Relaxed crystal structures

CaAu2Si (Pnma), relaxed in r2SCAN:
{"group": "Pnma", "cell": {"a": 7.916, "b": 6.969, "c": 5.658}, "sites": [["Ca", "4c", 0.0324, 0.25, 0.1341], ["Au", "8d", 0.1864, 0.047, 0.5924], ["Si", "4c", 0.3791, 0.25, 0.8634]]}

CaAu2Si (P21/c), relaxed in r2SCAN:
{"group": "P2_1/n", "cell": {"a": 5.707, "b": 7.932, "c": 6.952, "beta": 93.17}, "sites": [["Ca", "4e", 0.1331, 0.0308, 0.256], ["Au", "4e", 0.5801, 0.1779, 0.022], ["Au", "4e", 0.6078, 0.1913, 0.4291], ["Si", "4e", 0.8617, 0.3762, 0.2045]]}

NiPdSi2 (Pmn21), relaxed in r2SCAN:
{"group": "Pmn2_1", "cell": {"a": 3.392, "b": 5.387, "c": 5.872}, "sites": [["Ni", "2a", 0, 0.754, 0.19], ["Pd", "2a", 0, 0.2591, 0.3093], ["Si", "2a", 0, 0.9304, 0.5685], ["Si", "2a", 0, 0.4183, 0.9138]]}
